Relaxed structures: In(101) on N-ended Ta2N(−12−11) (ε-Fe2N structure)

The metal film is strained to fit the substrate, and the learned potential PET-MAD placed it. DFT then relaxed the substrate's upper half and the film's two nearest planes, with the rest of the film rigid.

The strained film alone (44 In atoms), relaxed in r2SCAN+rVV10:
44
Lattice="-5.7922 7.0747 0 -8.6411 -7.0747 0 0 0 29.3011" pbc="T T F"
In -4.436 0.059 15.24
In -10.43 -1.592 15.325
In -7.437 -0.85 15.336
In -12.557 0.654 15.346
In -9.532 1.471 15.328
In -5.281 -3.006 15.359
In -8.385 -3.943 15.463
In -6.56 2.215 15.47
In -4.907 4.875 15.536
In -2.774 2.498 15.623
In -8.051 4.989 15.568
In -10.054 -5.016 18.325
In -7.24 -3.612 18.315
In -4.378 -2.439 18.263
In -10.232 -1.788 18.348
In -1.529 -1.058 18.348
In -7.36 -0.418 18.334
In -13.13 0.071 18.282
In -4.395 0.729 18.294
In -10.328 1.387 18.274
In -7.5 2.766 18.329
In -4.46 3.848 18.357
In -8.398 -5.037 21.044
In -5.515 -3.751 21.044
In -11.29 -3.108 21.044
In -8.406 -1.821 21.044
In -5.523 -0.535 21.044
In -11.298 0.108 21.044
In -2.64 0.751 21.044
In -8.415 1.394 21.044
In -5.532 2.681 21.044
In -8.424 4.61 21.044
In -5.54 5.896 21.044
In -9.271 -3.489 23.744
In -6.388 -2.202 23.744
In -12.163 -1.559 23.744
In -3.504 -0.916 23.744
In -9.279 -0.273 23.744
In -0.621 0.37 23.744
In -6.396 1.013 23.744
In -12.171 1.656 23.744
In -3.513 2.3 23.744
In -9.288 2.943 23.744
In -6.405 4.229 23.744

The substrate's slab alone (24 N and 48 Ta atoms), relaxed in r2SCAN+rVV10:
72
Lattice="-5.7922 7.0747 0 -8.6411 -7.0747 0 0 0 29.3011" pbc="T T F"
N -8.851 -5.278 5.5
N -12.713 -0.562 5.501
N -5.496 -0.562 5.501
N -7.427 1.796 5.5
Ta -8.592 -3.21 5.649
Ta -10.634 -0.716 5.649
Ta -3.417 -0.716 5.649
Ta -7.167 3.865 5.649
Ta -12.475 1.602 5.676
Ta -5.259 1.602 5.676
Ta -5.735 -2.687 5.88
Ta -9.558 1.981 5.88
Ta -2.342 1.981 5.88
Ta -4.311 4.387 5.88
Ta -7.58 -0.298 5.95
Ta -0.363 -0.298 5.95
N -9.099 -1.541 6.813
N -1.882 -1.541 6.813
Ta -8.698 -5.167 7.843
Ta -10.605 -2.775 7.81
Ta -3.389 -2.775 7.81
Ta -12.574 -0.433 7.844
Ta -5.357 -0.433 7.844
Ta -7.274 1.908 7.843
N -5.528 -2.589 7.971
N -9.42 2.165 7.97
N -2.204 2.165 7.97
N -4.104 4.486 7.971
Ta -7.668 -2.338 8.197
Ta -9.597 0.018 8.198
Ta -2.381 0.018 8.198
Ta -11.54 2.368 8.208
Ta -4.323 2.368 8.208
Ta -6.243 4.736 8.197
N -7.217 -5.908 9.18
N -5.792 1.166 9.18
Ta -5.346 -2.418 10.13
Ta -9.217 2.31 10.13
Ta -2 2.31 10.13
Ta -3.922 4.657 10.13
Ta -7.249 -0.027 10.2
Ta -0.033 -0.027 10.2
N -7.47 -2.146 10.374
N -9.37 0.175 10.374
N -2.153 0.175 10.374
N -6.046 4.929 10.374
Ta -7.627 -4.297 10.512
Ta -9.603 -1.954 10.54
Ta -2.386 -1.954 10.54
Ta -11.509 0.445 10.512
Ta -4.293 0.445 10.512
Ta -6.203 2.778 10.512
N -11.124 -3.199 11.489
N -3.907 -3.199 11.489
Ta -5.411 -4.43 12.395
Ta -3.986 2.645 12.395
Ta -7.275 -2.021 12.537
Ta -9.209 0.342 12.537
Ta -1.992 0.342 12.537
Ta -5.85 5.054 12.537
Ta -9.568 -4.039 12.614
Ta -11.64 -1.508 12.614
Ta -4.424 -1.508 12.614
Ta -8.143 3.036 12.614
Ta -7.734 -6.333 12.798
N -7.48 -4.163 12.835
N -11.35 0.563 12.835
N -4.133 0.563 12.835
Ta -6.31 0.742 12.798
N -6.056 2.912 12.835
N -7.737 -0.426 13.645
N -0.52 -0.426 13.645

The strained film alone (44 In atoms), relaxed in r2SCAN+rVV10:
44
Lattice="-5.7922 7.0747 0 -8.6411 -7.0747 0 0 0 29.3011" pbc="T T F"
In -7.016 -4.284 15.697
In -4.133 -2.998 15.697
In -9.908 -2.354 15.698
In -7.024 -1.068 15.698
In -12.799 -0.425 15.698
In -4.141 0.218 15.698
In -9.916 0.861 15.698
In -1.258 1.505 15.698
In -7.033 2.148 15.698
In -4.15 3.434 15.698
In -7.042 5.364 15.698
In -8.002 -5.787 18.422
In -10.894 -3.857 18.422
In -8.01 -2.571 18.422
In -5.127 -1.285 18.422
In -10.902 -0.642 18.422
In -2.244 0.001 18.422
In -8.019 0.645 18.422
In -5.136 1.931 18.422
In -10.911 2.574 18.422
In -8.028 3.86 18.422
In -5.144 5.147 18.422
In -8.748 -4.186 21.172
In -5.865 -2.9 21.172
In -11.64 -2.256 21.172
In -2.982 -1.613 21.172
In -8.757 -0.97 21.172
In -5.873 0.316 21.172
In -11.648 0.959 21.172
In -2.99 1.603 21.172
In -8.765 2.246 21.172
In -5.882 3.532 21.172
In -5.891 6.748 21.172
In -9.612 -5.853 23.871
In -6.729 -4.567 23.871
In -9.621 -2.637 23.871
In -6.738 -1.351 23.871
In -12.513 -0.708 23.871
In -3.855 -0.065 23.871
In -9.63 0.578 23.871
In -6.746 1.865 23.871
In -3.863 3.151 23.871
In -9.638 3.794 23.871
In -6.755 5.08 23.871
